Relaxed structures from a DFT study of an O vacancy near the interface of amorphous Al2O3 on amorphous InGaZnO4

They can include metastable forms and reference structures, such as a clean host or a free molecule. Learned potentials proposed many of the starting structures, and made any amorphous part.

A periodic cell (Al52Ga20In20O157Zn20, charge +2), relaxed in r2SCAN:
269
Lattice="11 0 0 0 11 0 0 0 25.6374" pbc="T T T"
O 7.657 9.57 0.181
O 0.347 10.026 0.247
Al 0.892 0.76 0.257
Ga 8.322 3.713 0.326
Zn 6.953 0.325 0.605
In 2.667 4.019 0.6
O 5.795 7.276 0.704
Zn 3.829 0.504 0.799
O 9.03 5.285 1.083
Ga 5.778 5.361 1.11
In 10.983 6.114 1.127
In 3.669 7.561 1.129
O 1.42 7.691 1.116
In 9.444 9.104 1.125
O 5.88 3.245 1.189
O 3.926 5.453 1.374
O 3.08 2.201 1.619
O 9.074 2.618 1.645
O 3.358 9.754 1.625
Zn 10.949 2.906 1.667
O 0.624 1.031 2.013
Zn 1.518 9.489 1.961
O 5.61 0.33 2.106
O 0.965 4.454 2.181
O 9.707 7.502 2.548
Ga 5.805 2.094 2.565
O 8.921 10.563 2.584
O 6.467 5.562 2.893
Zn 8.509 5.762 2.951
O 4.389 7.702 3.145
Ga 10.479 0.281 3.243
Ga 2.85 1.986 3.42
In 4.386 9.88 3.496
Zn 8.835 2.802 3.559
O 0.463 9.665 3.562
O 1.153 6.704 3.711
O 7.159 1.933 3.803
O 4.615 2.661 3.887
Zn 5.041 4.681 3.999
Ga 1.38 4.852 3.978
Ga 10.788 7.903 4.015
O 2.984 0.325 4.144
O 9.342 4.495 4.256
Zn 2.973 7.095 4.342
In 6.145 7.342 4.314
O 6.21 9.423 4.338
O 1.663 2.972 4.366
In 7.615 10.916 4.37
O 10.064 1.436 4.595
O 3.244 5.153 4.58
Zn 1.715 10.147 5.05
O 8.014 6.901 5.067
O 3.088 8.821 5.179
Ga 5.709 2.354 5.511
O 6.212 4.154 5.53
Zn 0.1 2.864 5.638
O 10.738 8.051 5.809
O 8.927 10.09 5.75
O 0.831 4.831 5.869
O 6.634 0.882 6.047
In 8.304 4.963 5.979
O 5.125 6.789 6.11
In 2.776 3.965 6.344
O 4.119 2.261 6.568
In 8.759 8.204 6.711
O 0.955 10.679 6.749
Zn 0.32 6.436 6.753
In 9.911 0.489 6.91
In 3.98 8.248 6.992
Zn 2.756 0.833 7.126
O 9.7 2.619 7.099
O 1.476 2.47 7.172
Zn 5.651 5.326 7.344
O 9.45 6.209 7.418
O 4.189 10.328 7.445
O 1.834 7.544 7.587
O 7.426 4.415 7.808
O 7.005 8.778 7.789
Ga 0.859 9.138 7.805
In 6.349 10.809 7.787
O 3.971 4.472 8.016
O 8.38 0.381 8.405
In 8.03 2.552 8.544
Ga 4.345 2.674 8.514
O 10.147 8.874 8.464
O 6.012 1.878 8.638
In 0.207 3.069 8.745
Zn 8.525 5.501 9.037
O 3.297 1.149 9.118
O 4.216 8.217 9.115
O 10.861 1.026 9.252
O 5.931 6.052 9.254
O 1.899 9.675 9.31
Ga 3.827 10.091 9.375
Zn 2.22 7.474 9.541
In 6.338 8.09 9.63
O 9.453 3.834 9.698
Zn 1.567 0.511 9.903
O 1.621 3.896 10.014
O 5.656 10.378 9.951
Ga 9.973 7.911 10.061
O 8.296 7.064 10.22
Ga 4.66 5.251 10.269
In 9.309 0.175 10.37
O 4.5 3.388 10.383
O 0.45 6.894 10.388
Zn 5.956 1.415 10.548
O 7.889 1.737 10.65
O 3.154 6.329 10.788
Ga 2.84 2.981 11.149
O 9.691 9.339 11.244
O 2.089 1.37 11.543
O 3.409 9.403 11.52
In 1.135 5.267 11.591
In 9.124 3.003 11.719
Ga 4.239 7.474 11.888
O 5.397 5.894 11.989
Zn 7.51 6.345 11.974
O 5.889 8.438 11.987
Zn 5.135 10.308 12.149
O 10.027 0.913 12.346
O 5.154 1.219 12.261
O 0.031 3.424 12.371
O 8.197 4.668 12.499
O 2.754 4.141 12.58
Ga 0.773 1.375 12.78
Ga 2.14 9.168 12.858
Ga 9.733 8.973 13.057
O 8.284 7.777 13.248
Zn 4.388 4.743 13.324
O 0.497 8.283 13.281
O 3.214 7.674 13.4
O 0.344 5.592 13.534
Ga 6.009 1.978 13.649
O 1.553 10.738 13.631
O 7.879 2.194 13.731
Ga 6.673 8.472 13.787
O 5.914 3.783 13.971
O 6.371 10.26 14.008
Al 0.004 3.944 14.144
Al 7.731 4.103 14.102
O 0.529 2.133 14.438
Al 0.565 6.981 14.518
O 9.564 10 14.571
In 9.415 1.118 14.769
O 9.37 3.828 14.949
O 7.412 5.63 15.069
O 4.105 5.701 15.155
Al 3.582 7.498 15.164
O 5.671 7.658 15.184
O 3.157 9.348 15.346
O 5.415 1.48 15.375
Al 1.799 10.509 15.356
O 1.948 6.746 15.537
O 10.206 7.292 15.585
Al 6.331 10.989 15.613
O 3.067 3.323 15.704
O 0.752 4.22 15.842
Al 5.765 5.814 15.822
Al 2.463 5.007 15.925
Al 8.641 6.541 16.011
Al 1.366 2.463 16.092
Al 9.832 9.031 16.092
O 7.937 0.384 16.228
O 2.191 0.905 16.293
O 8.163 8.291 16.305
O 0.504 9.722 16.3
Al 4.616 2.788 16.354
O 10.438 1.906 16.65
O 5.602 9.831 16.709
Al 9.642 3.561 16.76
O 5.67 4.211 16.759
Al 3.929 9.423 16.933
Al 6.524 8.31 16.983
O 3.927 7.669 17.138
O 8.872 5.222 17.226
O 7.969 2.916 17.349
O 6.567 6.504 17.412
Al 7.171 4.472 17.673
O 2.478 5.229 17.701
Al 7.926 1.225 17.785
O 4.263 1.986 17.876
O 1.533 2.612 18.005
Al 1.057 9.671 18.016
O 2.872 10.204 17.988
Al 2.643 1.062 18.157
Al 2.683 6.908 18.166
O 1.354 8.001 18.424
O 10.167 9.157 18.437
O 10.31 3.582 18.509
O 6.479 0.648 18.597
Al 10.852 1.813 18.634
Al 1.157 4.335 18.601
O 6.858 8.676 18.717
O 0.876 0.254 18.797
O 0.143 5.808 18.822
O 9.27 0.827 18.854
Al 9.472 5.157 19.179
Al 7.226 6.943 19.191
Al 10.733 7.507 19.205
O 8.975 6.938 19.308
Al 5.082 1.673 19.434
O 7.377 4.952 19.37
Al 9.422 10.25 19.648
Al 6.411 10.188 19.7
O 3.35 6.704 19.808
O 3.319 1.02 19.92
O 4.852 9.372 20.14
O 1.867 4.229 20.29
O 0.442 1.915 20.442
O 5.89 3.019 20.38
O 5.969 6.673 20.468
Al 4.566 7.719 20.599
Al 1.01 0.211 20.684
O 7.937 10.106 20.661
O 5.616 0.576 20.835
Al 6.118 4.811 20.822
O 9.771 4.815 20.899
O 0.17 7.533 20.936
O 2.143 9.777 20.859
Al 3.796 10.604 20.926
Al 2.873 5.482 21.01
O 10.492 10.315 21.017
Al 1.294 3.006 21.463
O 4.342 4.732 21.64
Al 6.493 1.905 21.755
Al 0.034 5.844 21.786
Al 1.702 8.173 21.771
O 3.605 8.051 22.047
O 8.155 2.552 22.114
O 1.78 6.251 22.142
O 7.19 5.016 22.295
Al 8.87 4.328 22.355
Al 8.274 10.349 22.403
O 2.699 2.534 22.531
O 1.059 0.469 22.556
O 0.387 3.939 22.614
O 3.896 10.969 22.72
Al 10.765 10.198 22.812
O 6.91 0.295 22.971
Al 4.102 3.545 22.962
O 9.231 9.005 22.977
O 5.602 2.632 23.11
O 9.792 5.974 23.074
O 9.477 0.409 23.339
Al 2.528 0.913 23.336
O 0.891 8.856 23.285
Al 8.59 1.872 23.702
Al 4.175 7.857 23.678
Al 5.359 10.845 23.702
Al 6.624 5.795 23.779
O 5.041 6.394 23.756
Al 9.311 7.467 23.805
O 9.291 3.569 24.142
O 5.439 9.118 24.134
Al 0.1 3.761 24.313
O 7.629 7.188 24.254
O 4.053 3.564 24.73
O 2.896 8.093 24.82
O 2.397 0.592 25.031
Al 5.719 2.736 25.011
Al 1.112 8.441 25.04
O 5.251 0.883 25.122
O 7.53 2.017 25.142
O 6.738 4.632 25.137
O 0.996 4.944 25.238
Al 6.621 8.291 25.201
O 0.338 2.315 25.307
O 10.329 7.716 25.256

A periodic cell (Al52Ga20In20O157Zn20), relaxed in r2SCAN:
269
Lattice="11 0 0 0 11 0 0 0 25.6374" pbc="T T T"
O 7.63 9.538 0.192
Ga 8.329 3.795 0.341
In 2.603 4.017 0.445
O 5.771 7.252 0.562
Zn 7.047 0.304 0.747
Zn 3.703 0.629 0.701
Ga 5.722 5.36 1.05
In 3.679 7.621 1.02
O 5.856 3.281 1.147
O 9.009 5.355 1.102
O 1.486 7.837 1.095
In 9.442 9.113 1.055
O 3.87 5.482 1.204
In 0.012 6.202 1.276
O 3.386 9.878 1.525
O 3.141 2.286 1.632
O 9.157 2.673 1.592
O 0.455 0.914 1.653
Zn 0.04 2.94 1.675
Zn 1.493 9.786 1.728
O 1.025 4.512 2.131
O 5.803 0.363 2.312
O 8.788 10.681 2.368
O 9.665 7.588 2.538
Ga 5.797 2.192 2.568
O 6.406 5.607 2.823
Ga 10.365 0.343 3.046
Zn 8.451 5.871 2.967
O 4.325 7.759 3.048
Ga 2.873 2.098 3.429
O 0.416 9.773 3.405
Zn 8.883 2.928 3.504
In 4.268 9.935 3.469
O 1.054 6.754 3.608
O 7.183 2.148 3.784
O 4.614 2.754 3.901
Zn 5.023 4.77 3.983
Ga 1.373 4.919 3.961
Ga 10.76 8.04 3.972
O 2.901 0.419 4.118
In 7.379 10.99 4.126
O 9.414 4.603 4.229
Zn 2.884 7.179 4.221
O 1.591 3.051 4.278
In 6.052 7.391 4.293
O 10.12 1.51 4.432
O 6.027 9.459 4.438
O 3.226 5.249 4.551
O 7.958 6.935 4.965
Zn 1.592 10.249 5.008
O 2.957 8.889 5.092
O 8.788 10.101 5.416
Ga 5.743 2.504 5.511
O 6.212 4.306 5.519
Zn 0.145 3.011 5.617
O 10.695 8.198 5.768
O 6.612 0.97 5.935
O 0.889 4.984 5.884
In 8.333 5.03 5.952
O 5.065 6.891 6.117
In 2.827 4.184 6.436
In 9.768 0.592 6.451
O 4.169 2.449 6.6
In 8.664 8.293 6.566
O 0.834 10.818 6.715
Zn 0.311 6.601 6.752
In 3.883 8.375 6.92
O 9.742 2.696 6.989
Zn 2.76 1.006 7.055
O 1.533 2.589 7.108
O 4.158 10.498 7.304
Zn 5.703 5.479 7.352
O 9.422 6.375 7.371
O 1.763 7.753 7.609
In 6.37 10.905 7.679
O 7.45 4.486 7.79
O 7.046 8.901 7.806
Ga 0.804 9.354 7.875
O 8.457 0.485 8.141
O 4.05 4.604 8.113
In 8.096 2.611 8.505
Ga 4.431 2.761 8.552
O 6.083 1.917 8.652
In 0.242 3.066 8.692
O 10.129 9.13 8.675
Zn 8.54 5.608 8.998
O 4.21 8.418 9.042
O 3.291 1.274 9.137
Ga 3.873 10.325 9.204
O 5.987 6.19 9.257
O 1.962 9.85 9.328
O 9.493 3.908 9.606
Zn 2.299 7.746 9.576
O 10.876 1.263 9.706
In 6.325 8.232 9.668
O 5.63 10.493 9.933
O 1.694 3.83 9.966
In 9.319 10.952 10.028
Zn 1.585 0.569 10.096
Ga 4.701 5.313 10.213
Ga 10.01 7.968 10.17
O 8.358 7.101 10.265
O 4.577 3.438 10.398
O 0.557 7.039 10.39
Zn 6.123 1.393 10.609
O 8.072 1.614 10.597
O 3.215 6.431 10.704
Ga 2.913 2.943 11.13
In 1.328 5.375 11.386
O 9.839 9.39 11.411
In 9.326 3.001 11.577
O 2.171 1.376 11.732
Zn 7.507 6.226 11.918
O 3.34 9.309 11.874
O 5.406 5.921 11.973
Ga 4.224 7.512 11.963
O 5.877 8.489 11.957
O 5.189 1.293 12.295
O 10.855 4.226 12.325
Zn 5.009 10.357 12.28
O 8.03 4.449 12.379
O 2.747 4.194 12.463
O 10.101 1.292 12.748
Ga 0.931 1.218 13.051
O 8.266 7.65 13.227
Ga 9.788 8.779 13.165
Zn 4.23 4.946 13.291
Ga 2.217 8.973 13.314
O 3.227 7.274 13.511
O 0.511 8 13.55
Ga 6.671 8.407 13.746
Ga 5.847 2.114 13.763
O 1.348 10.613 13.845
O 7.68 2.209 13.965
Al 0.106 3.982 14.031
O 6.244 10.166 14.032
O 5.759 3.958 14.112
Al 7.864 4.022 14.068
O 0.972 2.489 14.359
O 1.143 5.305 14.488
O 9.486 9.841 14.623
In 9.236 0.969 14.718
O 9.529 3.845 14.856
Al 0.662 6.912 14.97
O 7.477 5.468 15.071
O 5.641 7.515 15.129
O 3.035 9.19 15.119
O 3.99 5.614 15.299
Al 3.684 7.467 15.313
O 5.253 1.414 15.411
Al 5.728 5.304 15.518
Al 1.801 10.367 15.557
Al 6.154 10.888 15.628
O 10.146 7.157 15.819
O 2.949 3.258 15.891
Al 2.33 4.939 15.952
Al 1.286 2.333 16.147
O 2.013 6.925 16.11
O 7.795 0.214 16.218
Al 8.517 6.421 16.183
Al 9.7 8.928 16.192
O 2.227 0.846 16.329
O 8.025 8.192 16.27
O 10.411 1.707 16.372
O 0.411 9.623 16.401
Al 4.487 2.674 16.461
O 0.579 3.992 16.604
Al 9.768 3.425 16.711
O 5.45 9.728 16.739
O 5.64 4.001 16.787
Al 6.326 8.069 16.836
O 7.989 2.767 17.201
O 8.91 5.014 17.257
O 6.694 6.267 17.325
O 4.056 7.654 17.291
Al 7.188 4.304 17.594
Al 7.866 1.119 17.718
O 2.51 5.077 17.777
Al 4.117 9.322 17.791
O 2.61 10.125 17.947
O 4.253 1.878 18.006
Al 2.572 6.812 17.992
Al 0.886 9.503 18.106
Al 2.704 0.969 18.203
O 1.405 2.215 18.239
Al 1.073 4.163 18.438
O 9.978 8.936 18.367
O 6.439 0.508 18.581
O 10.185 3.307 18.636
O 1.258 7.87 18.582
O 6.685 8.429 18.615
O 9.147 0.758 18.872
O 0.071 5.607 18.898
Al 10.783 1.656 18.956
Al 7.169 6.738 19.068
Al 9.396 4.907 19.194
Al 10.583 7.296 19.152
O 0.401 10.836 19.196
O 7.335 4.683 19.335
O 8.882 6.702 19.254
Al 5.096 1.419 19.546
O 4.625 9.304 19.562
Al 6.426 9.994 19.567
Al 9.511 10.178 19.593
O 3.36 6.646 19.703
O 3.402 0.703 19.962
O 1.838 4.097 20.216
Al 4.64 7.625 20.348
O 5.963 6.481 20.368
O 5.958 2.742 20.461
O 7.931 9.707 20.467
O 0.402 1.747 20.702
Al 6.114 4.615 20.766
Al 2.878 5.381 20.823
O 5.738 0.217 20.888
O 10.83 7.463 20.923
Al 0.75 0.005 21.016
O 9.701 4.67 20.954
O 1.962 9.605 20.974
Al 3.746 10.235 21.043
O 10.053 10.449 21.344
Al 1.32 2.985 21.473
O 4.321 4.546 21.518
Al 10.99 5.73 21.719
Al 1.32 8.084 21.678
Al 6.664 1.674 21.785
O 4.131 8.469 21.803
O 1.798 6.34 21.868
Al 8.437 10.091 22.109
O 8.295 2.406 22.228
O 7.14 4.864 22.276
Al 8.811 4.212 22.402
O 2.699 2.388 22.455
O 0.56 4.075 22.607
O 1.05 0.191 22.775
O 3.949 10.923 22.774
O 7.248 0.186 22.936
Al 4.152 3.341 22.85
O 5.62 2.342 23.079
O 9.853 5.936 23.106
Al 2.562 0.829 23.339
O 0.717 8.561 23.276
O 9.213 9.155 23.362
O 5.034 6.45 23.489
Al 4.288 7.985 23.498
Al 10.789 10.145 23.603
Al 6.576 5.787 23.697
Al 5.521 10.894 23.671
Al 8.736 1.845 23.886
Al 9.362 7.427 23.864
O 7.636 7.155 24.148
O 5.542 9.164 24.081
O 9.352 3.625 24.163
O 10.041 0.742 24.296
Al 0.119 4.15 24.302
O 4.094 3.507 24.608
O 2.959 8.098 24.634
O 2.27 0.768 25.019
Al 5.747 2.695 25.007
Al 1.176 8.225 24.984
O 6.713 4.641 25.065
Al 6.662 8.282 25.132
O 5.318 0.827 25.182
O 7.537 2.06 25.174
O 1.04 5.366 25.174
O 0.654 2.79 25.344
O 10.312 7.632 25.343
O 0.358 9.969 25.424
Al 0.547 0.956 25.476

A periodic cell (Al52Ga20In20O157Zn20, charge +2), relaxed in r2SCAN:
269
Lattice="11 0 0 0 11 0 0 0 25.6374" pbc="T T T"
O 7.658 9.573 0.196
O 0.346 9.992 0.152
Ga 8.363 3.787 0.288
In 2.613 4.05 0.445
O 5.78 7.363 0.538
Zn 6.994 0.305 0.734
Zn 3.587 0.644 0.692
O 9.044 5.36 1.048
In 3.702 7.673 0.977
O 1.561 7.797 1.01
Ga 5.744 5.425 1.052
In 9.484 9.161 1.062
O 5.842 3.315 1.215
O 3.898 5.533 1.172
In 0.046 6.222 1.172
O 3.124 2.321 1.618
O 9.115 2.698 1.606
Zn 0.019 2.977 1.621
O 3.409 9.899 1.562
O 0.436 1.034 1.715
Zn 1.525 9.745 1.792
O 1.002 4.54 2.142
O 5.87 0.359 2.371
O 9.707 7.589 2.519
O 8.829 10.661 2.459
Ga 5.848 2.19 2.601
O 6.444 5.668 2.818
Zn 8.504 5.862 2.902
O 4.387 7.786 3.033
Ga 10.407 0.374 3.076
Ga 2.891 2.112 3.415
O 0.446 9.784 3.441
Zn 8.903 2.942 3.507
In 4.321 9.957 3.477
O 1.113 6.792 3.615
O 7.21 2.159 3.843
O 4.639 2.756 3.905
Ga 1.402 4.95 3.943
Zn 5.061 4.774 3.962
Ga 10.787 8.039 3.961
O 2.93 0.433 4.105
O 9.389 4.63 4.234
Zn 2.941 7.199 4.188
In 7.426 10.992 4.164
O 1.668 3.087 4.325
In 6.087 7.42 4.3
O 10.144 1.526 4.483
O 3.267 5.268 4.526
O 6.054 9.483 4.498
O 7.971 6.986 5.016
Zn 1.638 10.257 5.004
O 3.002 8.901 5.085
Ga 5.78 2.5 5.514
O 6.222 4.317 5.517
O 8.815 10.121 5.493
Zn 0.169 3.016 5.62
O 10.71 8.186 5.755
O 0.909 4.985 5.865
In 8.319 5.076 5.946
O 6.676 0.99 5.985
O 5.095 6.898 6.117
In 2.853 4.131 6.361
In 9.806 0.604 6.501
O 4.201 2.411 6.592
In 8.72 8.309 6.618
Zn 0.342 6.599 6.724
O 0.867 10.813 6.704
In 3.91 8.374 6.908
O 9.781 2.685 7.024
Zn 2.784 1 7.074
O 1.554 2.582 7.115
O 4.18 10.487 7.292
Zn 5.688 5.466 7.362
O 9.459 6.361 7.378
O 1.793 7.754 7.583
In 6.404 10.897 7.699
O 7.474 4.487 7.781
O 7.08 8.887 7.831
Ga 0.842 9.354 7.862
O 4.031 4.582 8.048
O 8.487 0.477 8.185
In 8.113 2.612 8.514
Ga 4.444 2.77 8.546
O 10.145 9.088 8.582
O 6.107 1.939 8.671
In 0.28 3.05 8.714
Zn 8.572 5.58 8.999
O 4.224 8.409 9.03
O 3.329 1.25 9.142
Ga 3.905 10.313 9.189
O 5.966 6.17 9.261
O 1.985 9.828 9.321
O 10.963 1.171 9.576
O 9.515 3.878 9.62
Zn 2.307 7.719 9.556
In 6.317 8.209 9.669
O 5.695 10.481 9.852
O 1.685 3.825 10.011
In 9.365 0.005 10.069
Zn 1.648 0.536 10.145
Ga 10.019 7.943 10.081
O 8.363 7.094 10.227
Ga 4.713 5.319 10.281
O 0.551 7.006 10.347
O 4.565 3.454 10.378
Zn 6.141 1.369 10.609
O 8.097 1.618 10.611
O 3.217 6.448 10.719
Ga 2.925 2.948 11.161
O 9.839 9.381 11.305
In 1.338 5.385 11.441
In 9.322 3.019 11.629
O 2.177 1.381 11.762
Zn 7.518 6.234 11.928
O 5.873 8.514 11.915
O 3.347 9.351 11.889
O 5.417 5.944 11.994
Ga 4.219 7.536 11.976
O 5.187 1.304 12.274
O 10.839 4.261 12.361
O 7.999 4.45 12.366
Zn 4.978 10.379 12.366
O 2.801 4.219 12.468
O 10.13 1.276 12.703
Ga 0.951 1.21 13.106
Ga 9.805 8.776 13.059
O 8.266 7.679 13.159
Zn 4.273 4.953 13.349
Ga 2.23 9.02 13.346
O 3.226 7.295 13.511
O 0.517 8.013 13.487
Ga 6.675 8.427 13.718
Ga 5.842 2.103 13.768
O 7.684 2.191 13.916
O 1.342 10.615 13.925
O 6.255 10.192 14.01
O 5.792 3.939 14.137
Al 0.079 4.004 14.081
Al 7.805 4.026 14.063
O 0.928 2.499 14.382
O 1.178 5.314 14.44
O 9.453 9.872 14.473
In 9.249 1.012 14.721
O 9.479 3.824 14.856
Al 0.688 6.916 14.914
O 7.46 5.503 15.04
O 5.66 7.585 15.106
O 3.052 9.204 15.118
O 4.034 5.634 15.306
Al 3.71 7.485 15.31
O 5.252 1.402 15.411
Al 5.754 5.32 15.632
Al 6.187 10.899 15.623
O 10.127 7.135 15.688
Al 1.799 10.328 15.678
O 2.95 3.272 15.875
Al 2.348 4.962 15.934
Al 9.679 8.916 15.957
O 2.023 6.945 16.074
O 7.832 0.185 16.227
Al 1.275 2.383 16.18
Al 8.525 6.399 16.165
O 8.066 8.191 16.284
O 2.129 0.868 16.362
O 10.387 1.713 16.418
O 0.298 9.584 16.421
Al 4.448 2.623 16.496
O 0.536 4.048 16.562
Al 9.745 3.425 16.732
O 5.5 9.741 16.738
O 5.632 3.952 16.832
Al 6.353 8.094 16.831
O 8.849 4.991 17.248
O 7.982 2.689 17.252
O 6.64 6.285 17.29
O 4.089 7.645 17.277
Al 7.183 4.201 17.648
O 2.515 5.105 17.749
Al 4.129 9.33 17.725
Al 7.927 1.035 17.774
O 2.587 10.026 17.752
O 4.173 1.755 18
Al 2.576 6.834 17.983
Al 0.805 9.487 18.144
Al 2.511 0.891 18.242
O 1.418 2.369 18.207
Al 1.097 4.204 18.432
O 10.121 3.3 18.628
O 1.246 7.848 18.572
O 6.741 8.445 18.635
O 6.47 0.497 18.666
O 10.08 9.002 18.733
Al 10.787 1.67 18.914
O 0.058 5.6 18.899
O 0.791 0.07 18.989
O 9.188 0.626 18.97
Al 7.168 6.718 19.046
Al 9.401 4.904 19.212
O 8.88 6.696 19.231
Al 10.595 7.295 19.231
O 7.312 4.684 19.351
Al 5.018 1.399 19.54
O 4.613 9.331 19.497
Al 6.383 9.97 19.603
O 3.343 6.652 19.712
Al 9.297 10.073 19.879
O 3.325 0.674 20.007
O 1.844 4.159 20.252
O 5.951 6.489 20.347
Al 4.639 7.643 20.272
O 5.881 2.751 20.445
O 0.388 1.786 20.645
Al 0.913 0.053 20.845
Al 6.082 4.64 20.77
O 7.744 9.642 20.763
Al 2.878 5.43 20.888
O 5.676 0.211 20.959
O 9.682 4.686 20.977
O 10.827 7.376 21.002
O 2.008 9.546 20.95
Al 3.75 10.223 21.061
O 10.31 10.321 21.256
Al 1.315 2.985 21.451
O 4.329 4.58 21.586
Al 6.659 1.708 21.717
Al 1.274 8.104 21.72
O 4.249 8.52 21.739
Al 0.01 5.689 21.772
O 1.835 6.388 21.969
O 8.247 2.44 22.176
O 7.098 4.86 22.3
Al 8.785 4.2 22.405
O 2.687 2.397 22.468
O 1.039 0.271 22.643
O 0.557 4.053 22.603
Al 7.555 9.695 22.552
O 3.879 10.882 22.836
Al 4.133 3.321 22.855
Al 10.554 10.248 23.046
O 7.246 0.365 23.054
O 5.52 2.173 23.063
O 9.881 5.896 23.171
O 9.05 9.111 23.233
Al 2.487 0.831 23.334
O 0.617 8.715 23.287
Al 4.356 8.131 23.433
Al 5.446 0.239 23.612
O 5.081 6.597 23.561
Al 6.572 5.805 23.713
O 5.956 9.283 23.692
Al 8.618 1.714 23.809
Al 9.412 7.434 23.84
O 9.306 3.566 24.142
O 9.98 0.617 24.209
O 7.685 7.128 24.172
Al 0.084 4.071 24.285
O 4.125 3.523 24.612
O 3.035 8.367 24.579
O 2.18 0.69 25.008
Al 1.173 8.472 24.983
Al 5.729 2.74 25.113
O 6.685 4.662 25.096
Al 6.734 8.308 25.091
O 7.495 2.07 25.177
O 1.053 5.252 25.165
O 5.258 0.856 25.268
O 0.565 2.7 25.315
O 10.331 7.695 25.324
Al 0.457 0.869 25.494
